Relaxed crystal structures

MnFe5Ge3 (P-31m), relaxed in r2SCAN:
{"group": "P-31m", "cell": {"a": 7.124, "c": 5.147}, "sites": [["Mn", "1a", 0, 0, 0], ["Mn", "1b", 0, 0, 0.5], ["Fe", "2c", "1/3", "2/3", 0], ["Fe", "2d", "1/3", "2/3", 0.5], ["Fe", "6k", 0.3371, 0, 0.1997], ["Ge", "6k", 0.3334, 0, 0.7191]]}

Y3Mn2Co4 (I41/amd), relaxed in r2SCAN:
{"group": "I4_1/amd", "origin": 2, "cell": {"a": 5.275, "c": 21.278}, "sites": [["Y", "4a", 0, 0.75, 0.125], ["Y", "8e", 0, 0.25, 0.5426], ["Mn", "8c", 0, 0, 0], ["Co", "16h", 0, 0.0057, 0.3351]]}

Mg3MnCo4Ni (Imma), relaxed in r2SCAN:
{"group": "Imma", "cell": {"a": 4.869, "b": 14.727, "c": 6.893}, "sites": [["Mg", "4e", 0, 0.25, 0.6198], ["Mg", "8h", 0, 0.5869, 0.6244], ["Mn", "4a", 0, 0, 0], ["Co", "8h", 0, 0.17, -0.0021], ["Co", "8g", 0.25, 0.5894, 0.25], ["Ni", "4c", 0.25, 0.25, 0.25]]}

Yb3MnCo4Ni (Imma), relaxed in r2SCAN:
{"group": "Imma", "cell": {"a": 5.054, "b": 15.231, "c": 7.214}, "sites": [["Yb", "4e", 0, 0.25, 0.6204], ["Yb", "8h", 0, 0.5869, 0.6252], ["Mn", "4a", 0, 0, 0], ["Co", "8h", 0, 0.1695, -0.0041], ["Co", "8g", 0.25, 0.587, 0.25], ["Ni", "4c", 0.25, 0.25, 0.25]]}

Yb2MgMnCo4Ni (Imma), relaxed in r2SCAN:
{"group": "Imma", "cell": {"a": 5.037, "b": 15.143, "c": 7.046}, "sites": [["Mg", "4e", 0, 0.25, 0.6334], ["Yb", "8h", 0, 0.5906, 0.6197], ["Mn", "4a", 0, 0, 0], ["Co", "8h", 0, 0.1712, -0.0103], ["Co", "8g", 0.25, 0.5911, 0.25], ["Ni", "4c", 0.25, 0.25, 0.25]]}
